Relaxed point defects in ScHf3P4 (Pm-3m)

Each is one defect in a periodic cell, named by the atoms that it adds and removes. Nearby atoms may have rearranged, and its site needn't be the most stable one. Unless it was free, the lattice is the bulk crystal's, which may come from another functional.

One interstitial H atom (HHf12P16Sc4), relaxed in r2SCAN+rVV10 with the lattice free:
33
Lattice="-5.2103 -5.2392 -5.2392 -5.2392 -5.2103 5.2392 -5.2393 5.2393 -5.2103" pbc="T T T"
Hf -10.491 -2.574 -7.839
Sc -10.477 -5.203 -5.24
Sc -5.23 -5.201 -5.238
P -7.832 -5.147 -5.184
P -10.477 -2.58 -5.24
Hf -7.878 -2.574 -5.226
P -5.239 -2.579 -5.213
Sc -5.269 0.038 -5.248
P -7.891 0.063 -5.239
P -5.294 2.661 -5.239
P -12.998 -2.682 -2.719
Hf -10.491 -7.802 -2.611
Hf -13.083 -5.223 -2.634
P -10.477 -5.203 -2.617
Hf -7.878 -5.189 -2.611
P -5.239 -5.176 -2.616
Hf -10.458 -2.597 -2.634
P -7.816 -2.565 -2.602
Hf -7.896 0.05 -2.6
P -5.323 0.092 -2.646
P -2.665 2.586 -2.602
Hf -5.125 -2.497 -2.534
Hf -2.734 -0.106 -2.534
H -3.833 -1.397 -1.434
Hf -2.734 -2.497 -0.143
Hf -7.844 -7.837 -0.049
P -7.891 -5.202 0.026
Sc -5.269 -5.211 0.001
Hf -7.896 -2.563 0.013
P -7.89 0.036 -0.001
P -5.323 -2.609 0.055
P -2.665 -2.565 2.549
P -5.294 -5.202 2.624
